Relaxed crystal structures

Hf2TiVAs2 (P-4m2), relaxed in r2SCAN:
{"group": "P-4m2", "cell": {"a": 3.697, "c": 7.316}, "sites": [["Hf", "2g", 0, 0.5, 0.3637], ["Ti", "1a", 0, 0, 0], ["V", "1b", 0.5, 0.5, 0], ["As", "2g", 0, 0.5, 0.7469]]}

Hf2TiNbGe2 (P-4m2), relaxed in r2SCAN:
{"group": "P-4m2", "cell": {"a": 3.798, "c": 7.447}, "sites": [["Hf", "2g", 0, 0.5, 0.3622], ["Ti", "1a", 0, 0, 0], ["Nb", "1b", 0.5, 0.5, 0], ["Ge", "2g", 0, 0.5, 0.7374]]}

ScHf2TiGe2 (P-4m2), relaxed in r2SCAN:
{"group": "P-4m2", "cell": {"a": 3.877, "c": 7.451}, "sites": [["Hf", "2g", 0, 0.5, 0.3592], ["Ti", "1a", 0, 0, 0], ["Sc", "1b", 0.5, 0.5, 0], ["Ge", "2g", 0, 0.5, 0.7304]]}

Hf2TiNbGa2 (P-4m2), relaxed in r2SCAN:
{"group": "P-4m2", "cell": {"a": 3.835, "c": 7.446}, "sites": [["Hf", "2g", 0, 0.5, 0.3532], ["Ti", "1a", 0, 0, 0], ["Nb", "1b", 0.5, 0.5, 0], ["Ga", "2g", 0, 0.5, 0.7312]]}

Hf2TiNbAl2 (P-4m2), relaxed in r2SCAN:
{"group": "P-4m2", "cell": {"a": 3.866, "c": 7.56}, "sites": [["Hf", "2g", 0, 0.5, 0.3559], ["Ti", "1a", 0, 0, 0], ["Nb", "1b", 0.5, 0.5, 0], ["Al", "2g", 0, 0.5, 0.7354]]}

Hf2VMoSb2 (P-4m2), relaxed in r2SCAN:
{"group": "P-4m2", "cell": {"a": 3.986, "c": 7.351}, "sites": [["Hf", "2g", 0, 0.5, 0.3414], ["Mo", "1a", 0, 0, 0], ["V", "1b", 0.5, 0.5, 0], ["Sb", "2g", 0, 0.5, 0.7335]]}

Sc2HfNbSi2 (P-4m2), relaxed in r2SCAN:
{"group": "P-4m2", "cell": {"a": 3.976, "c": 7.354}, "sites": [["Sc", "2g", 0, 0.5, 0.3494], ["Nb", "1a", 0, 0, 0], ["Hf", "1b", 0.5, 0.5, 0], ["Si", "2g", 0, 0.5, 0.7353]]}

Hf2TiTaGa2 (P-4m2), relaxed in r2SCAN:
{"group": "P-4m2", "cell": {"a": 3.85, "c": 7.396}, "sites": [["Hf", "2g", 0, 0.5, 0.3503], ["Ti", "1a", 0, 0, 0], ["Ta", "1b", 0.5, 0.5, 0], ["Ga", "2g", 0, 0.5, 0.7312]]}

Hf2TiNbGa2 (P42/mmc), relaxed in r2SCAN:
{"group": "P4_2/mmc", "cell": {"a": 3.806, "c": 15.036}, "sites": [["Ti", "2a", 0, 0, 0], ["Nb", "2b", 0.5, 0.5, 0], ["Ga", "4i", 0, 0.5, 0.1336], ["Hf", "4i", 0, 0.5, 0.3208]]}

Hf2TiNbGa2 (P-3m1), relaxed in r2SCAN:
{"group": "P-3m1", "cell": {"a": 4.715, "c": 5.564}, "sites": [["Ti", "1a", 0, 0, 0], ["Nb", "1b", 0, 0, 0.5], ["Ga", "2d", "1/3", "2/3", 0.2394], ["Hf", "2d", "1/3", "2/3", 0.734]]}

Hf2TiNbGa2 (Pmc21), relaxed in r2SCAN:
{"group": "Pmc2_1", "cell": {"a": 3.631, "b": 8.484, "c": 7.156}, "sites": [["Hf", "2a", 0, 0.4175, 0.029], ["Ti", "2a", 0, 0.8153, 0.0952], ["Ga", "2a", 0, 0.8881, 0.7247], ["Hf", "2b", 0.5, 0.0864, 0.9276], ["Nb", "2b", 0.5, 0.6831, 0.8537], ["Ga", "2b", 0.5, 0.6171, 0.2316]]}
